Relaxed surfaces of HgMg4S5 (R-3m)

Miller indices refer to the conventional cell with roughly a = 3.7 Å, c = 45.5 Å. A slab's termination, or an adsorbate's site, needn't be the most stable one. Unless it was free, the lattice is the bulk crystal's, which may come from another functional.

A (10-17) slab (8 Hg, 32 Mg and 40 S atoms), relaxed in r2SCAN+rVV10 with the first 28 atoms held:
80
Lattice="7.4316 0 0 -1.8579 16.9791 0 0 0 25.8649" pbc="T T F"
S 0 4.16 11.097
S 3.716 4.16 11.097
Mg 1.858 5.969 11.402
Mg 5.574 5.969 11.402
S 0 7.778 11.706
S 3.716 7.778 11.706
Mg 1.858 9.587 12.009
Mg 5.574 9.587 12.009
S 0 11.396 12.314
S 3.716 11.396 12.314
Mg 1.858 13.206 12.617
Mg 5.574 13.206 12.617
S 0 14.992 12.932
S 3.716 14.992 12.932
Hg 0 0 13.149
Hg 3.716 0 13.149
S 1.858 1.987 13.365
S 5.574 1.987 13.365
Mg 0 3.773 13.68
Mg 3.716 3.773 13.68
S 1.858 5.583 13.984
S 5.574 5.583 13.984
Mg 0 7.392 14.288
Mg 3.716 7.392 14.288
S 1.858 9.201 14.592
S 5.574 9.201 14.592
Mg 0 11.011 14.896
Mg 3.716 11.011 14.896
S 0.016 12.47 6.927
Hg 1.812 14.042 6.996
Hg 5.633 14.027 7.015
S 3.727 15.463 6.954
S -0.039 16.491 7.305
Mg 0.097 1.175 8.035
Mg 3.479 1.198 8.069
S 5.497 2.702 8.105
S 1.78 3.005 8.193
Mg 3.709 4.648 8.664
Mg -0.036 4.674 8.676
S 5.567 6.394 8.774
S 1.857 6.467 8.792
Mg 3.699 8.197 9.246
Mg 0.016 8.209 9.255
S 1.876 10.02 9.395
S 5.555 9.956 9.369
Mg 0.006 11.756 9.519
Hg -0.027 15.472 9.745
Mg 3.766 11.715 9.864
S 5.696 13.5 10.039
S 2.042 13.606 10.014
Hg 3.71 15.501 10.067
S 7.207 0.435 10.367
S 3.524 0.539 10.436
Mg 5.492 2.269 10.835
Mg 1.84 2.386 10.833
S 1.862 12.766 15.167
S 5.625 12.852 15.174
Mg 3.72 14.514 15.418
Mg 0.178 14.784 15.516
S 2.153 16.358 15.859
S -1.457 16.687 16.022
Hg 2.175 1.447 16.149
S 3.534 3.447 16.427
S -0.178 3.612 16.378
Mg 1.819 5.236 16.509
Mg 5.501 5.302 16.455
S 0.007 7.035 16.911
S 3.713 6.965 16.914
Mg 1.867 8.782 17.029
Mg 5.569 8.778 17.037
S 3.722 10.49 17.494
S 0.017 10.571 17.526
Hg 6.239 1.866 17.619
Mg 1.872 12.31 17.618
Mg 5.635 12.262 17.584
S 3.842 13.888 18.079
S 0.154 14.247 18.236
Mg 2.215 15.721 18.179
Mg 5.518 15.679 18.228
S 5.722 0.26 19.268

A (10-17) slab (8 Hg, 32 Mg and 40 S atoms), relaxed in r2SCAN+rVV10 with the first 30 atoms held:
80
Lattice="7.4316 0 0 -1.8579 16.9791 0 0 0 25.8649" pbc="T T F"
S 0 7.006 10.881
S 3.716 7.006 10.881
Mg 1.858 8.815 11.186
Mg 5.574 8.815 11.186
S 0 10.624 11.489
S 3.716 10.624 11.489
Mg 1.858 12.434 11.793
Mg 5.574 12.434 11.793
S 0 14.242 12.097
S 3.716 14.242 12.097
Mg 1.858 16.053 12.401
Mg 5.574 16.053 12.401
S 1.858 0.859 12.716
S 5.574 0.859 12.716
Hg 0 2.846 12.932
Hg 3.716 2.846 12.932
S 1.858 4.833 13.149
S 5.574 4.833 13.149
Mg 0 6.619 13.464
Mg 3.716 6.619 13.464
S 1.858 8.429 13.767
S 5.574 8.429 13.767
Mg 0 10.238 14.072
Mg 3.716 10.238 14.072
S 1.858 12.047 14.376
S 5.574 12.047 14.376
Mg 0 13.857 14.679
Mg 3.716 13.857 14.679
S 1.858 15.665 14.984
S 5.574 15.665 14.984
S 1.654 2.558 6.602
S 5.438 2.426 6.765
Mg 3.624 3.959 7.625
Mg -0.129 3.966 7.666
Hg 0.745 0.808 7.833
S 1.845 5.825 7.823
S 5.548 5.758 7.975
Hg 4.671 0.924 8.356
Mg -0.027 7.461 8.41
Mg 3.703 7.462 8.415
S 1.846 9.284 8.581
S 5.564 9.269 8.568
Mg -0.017 10.965 9.025
Mg 3.703 10.964 9.026
S 1.837 12.795 9.161
S 5.544 12.762 9.187
S 5.586 16.183 9.441
Mg -0.027 14.459 9.551
Mg 3.674 14.473 9.583
S 1.816 16.26 9.737
S 0.009 3.442 10.142
S 3.69 3.474 10.105
Hg 1.903 1.695 10.346
Mg 1.836 5.212 10.31
Mg 5.577 5.172 10.588
Mg 5.57 0.521 15.277
Hg 1.812 3.997 15.519
Mg 1.88 0.48 15.555
S 3.707 2.251 15.723
S 0.026 2.218 15.76
S 0.042 6.412 16.128
Mg 1.885 8.213 16.314
Mg 5.616 8.199 16.282
S 3.703 6.488 16.424
S 0.021 9.876 16.704
S 3.745 9.909 16.678
Mg 1.875 11.706 16.84
Mg 5.587 11.708 16.839
S 0.012 13.388 17.283
S 3.725 13.403 17.297
Mg 5.586 15.209 17.45
Hg 6.476 4.768 17.509
Mg 1.885 15.21 17.455
S 3.741 16.914 17.89
Hg 2.971 4.885 18.032
S 0.013 16.847 18.041
Mg 0.092 1.734 18.239
Mg 3.845 1.727 18.198
S 5.709 3.266 19.1
S 2.062 3.134 19.263

A (10-17) slab (4 Hg, 16 Mg and 20 S atoms), relaxed in r2SCAN+rVV10 with the first 15 atoms held:
40
Lattice="3.7158 0 0 -1.8579 16.9791 0 0 0 25.6487" pbc="T T F"
S 0 7.006 10.881
Mg 1.858 8.815 11.186
S 0 10.624 11.489
Mg 1.858 12.434 11.793
S 0 14.242 12.097
Mg 1.858 16.053 12.401
S 1.858 0.859 12.716
Hg 0 2.846 12.932
S 1.858 4.833 13.149
Mg 0 6.619 13.464
S 1.858 8.429 13.767
Mg 0 10.238 14.072
S 1.858 12.047 14.376
Mg 0 13.857 14.679
S 1.858 15.665 14.984
S 1.665 2.502 6.456
Mg -0.096 4.012 7.457
Hg 0.792 0.816 7.793
S 1.846 5.762 7.912
Mg -0.016 7.458 8.423
S 1.846 9.265 8.561
Mg -0.019 10.952 9.043
S 1.826 12.789 9.154
S 1.792 16.271 9.423
Mg -0.057 14.44 9.568
S 0.082 3.429 9.886
Hg 2.064 1.703 10.426
Mg 1.88 5.271 10.627
Mg 1.807 0.571 15.601
S -0.05 2.205 15.561
S -0.007 6.475 16.051
Mg 1.826 8.147 16.289
S -0.025 9.884 16.673
Mg 1.843 11.675 16.857
Hg 0.857 4.676 17.301
S -0.011 13.379 17.27
Mg 1.84 15.197 17.471
S -0.011 16.841 18.009
Mg -0.173 1.786 18.116
S 1.655 3.231 18.942

A (1 0 -1 10) slab (4 Hg, 16 Mg and 20 S atoms), relaxed in r2SCAN+rVV10 with the first 20 atoms held:
40
Lattice="3.7158 0 0 0 18.6272 0 0 0 22.4011" pbc="T T F"
S 1.858 9.505 9.791
Mg 0 11.318 9.826
S 1.858 13.154 9.845
Mg 0 0.03 9.905
S 1.858 1.863 9.925
Mg 0 3.699 9.944
Hg 0 7.509 9.885
Mg 0 14.987 9.865
S 1.858 16.822 9.885
S 1.858 5.512 9.979
S 0 11.358 12.422
S 0 0.048 12.516
Mg 1.858 1.883 12.536
Hg 1.858 9.362 12.516
Mg 1.858 13.171 12.457
S 0 15.007 12.476
Mg 1.858 16.841 12.496
S 0 3.716 12.556
Mg 1.858 5.552 12.575
S 0 7.365 12.61
S 0 7.59 7.097
Hg 1.858 5.617 7.246
S 0 11.307 7.167
S 0 14.992 7.215
S 0 0.025 7.261
S 0 3.653 7.253
Mg 1.858 9.478 7.314
Mg 1.858 1.833 7.421
Mg 1.858 13.154 7.358
Mg 1.858 16.815 7.395
Mg 0 0.055 15.006
Mg 0 3.717 15.043
Mg 0 15.038 14.981
Mg 0 7.392 15.087
S 1.858 13.217 15.148
S 1.858 16.845 15.141
S 1.858 1.878 15.186
S 1.858 5.563 15.234
Hg 0 11.253 15.155
S 1.858 9.281 15.304

A (2 1 -3 10) slab (9 Hg, 36 Mg and 45 S atoms), relaxed in r2SCAN+rVV10 with the first 30 atoms held:
90
Lattice="9.8311 0 0 1.4044 15.7591 0 0 0 23.807" pbc="T T F"
S 6.32 0.482 10.686
Mg 8.427 2 10.702
S 0.702 3.543 10.71
Mg 2.809 5.085 10.719
S 4.916 6.628 10.728
Mg 7.022 8.171 10.737
S 9.129 9.712 10.746
Hg 5.618 14.507 10.728
Mg 1.404 11.256 10.755
S 3.511 12.773 10.77
S 2.809 0.795 11.861
Mg 4.916 2.312 11.877
S 7.022 3.856 11.886
Mg 9.129 5.398 11.895
S 1.404 6.941 11.903
Mg 3.511 8.484 11.912
S 5.618 10.025 11.921
Mg 7.724 11.569 11.93
S 9.831 13.086 11.946
Hg 2.107 14.82 11.903
S 9.129 1.108 13.037
Mg 1.404 2.625 13.052
S 3.511 4.169 13.061
Mg 5.618 5.711 13.07
S 7.724 7.254 13.079
Mg 9.831 8.796 13.088
S 2.107 10.338 13.097
Mg 4.213 11.882 13.105
S 6.32 13.399 13.121
Hg 8.427 15.133 13.079
S 7.416 0.218 6.417
S 3.763 11.905 7.03
S 1.487 2.903 7.095
S 9.657 8.781 7.147
S 5.577 5.761 7.179
Mg 9.36 1.459 7.293
S 3.837 0.446 7.404
Mg 1.766 10.416 7.411
Mg 3.479 4.365 7.468
Mg 7.545 7.342 7.455
Hg 9.47 14.053 7.52
Hg 6.136 14.112 7.907
Hg 2.838 13.837 8.084
Mg 5.969 1.375 8.319
S 7.856 3.006 8.448
S 2.119 6.117 8.433
S 6.189 9.099 8.397
Mg 10.008 4.461 8.504
Mg 4.278 7.438 8.503
Mg 8.32 10.406 8.455
S 10.177 12.045 8.485
S 0.395 0.005 9.126
Mg 2.329 1.63 9.324
Mg 4.738 10.989 9.3
S 6.851 12.325 9.319
S 4.291 3.242 9.518
Mg 6.346 4.782 9.481
S 8.451 6.311 9.517
Mg 10.487 7.881 9.455
S 2.746 9.41 9.492
S 9.894 4.471 14.315
S 4.189 7.571 14.29
Mg 6.294 9.099 14.326
S 8.349 10.639 14.289
Mg 2.153 6.001 14.352
S 5.789 1.556 14.488
Mg 7.902 2.893 14.507
Mg 10.311 12.251 14.483
S 2.413 13.877 14.681
S 2.463 1.837 15.322
Mg 8.362 6.444 15.304
Mg 2.632 9.421 15.303
Mg 4.32 3.475 15.352
S 6.451 4.783 15.41
S 10.521 7.765 15.374
S 4.784 10.876 15.359
Mg 6.671 12.507 15.488
Hg 9.802 0.045 15.723
Hg 7.909 15.529 15.9
Mg 9.161 9.516 16.339
Hg 4.574 15.587 16.287
Mg 1.043 3.466 16.396
Mg 5.095 6.54 16.352
S 8.803 13.436 16.403
Mg 3.28 12.423 16.514
S 7.063 8.121 16.628
S 2.983 5.101 16.66
S 1.322 10.978 16.712
S 8.877 1.977 16.777
S 5.224 13.664 17.39
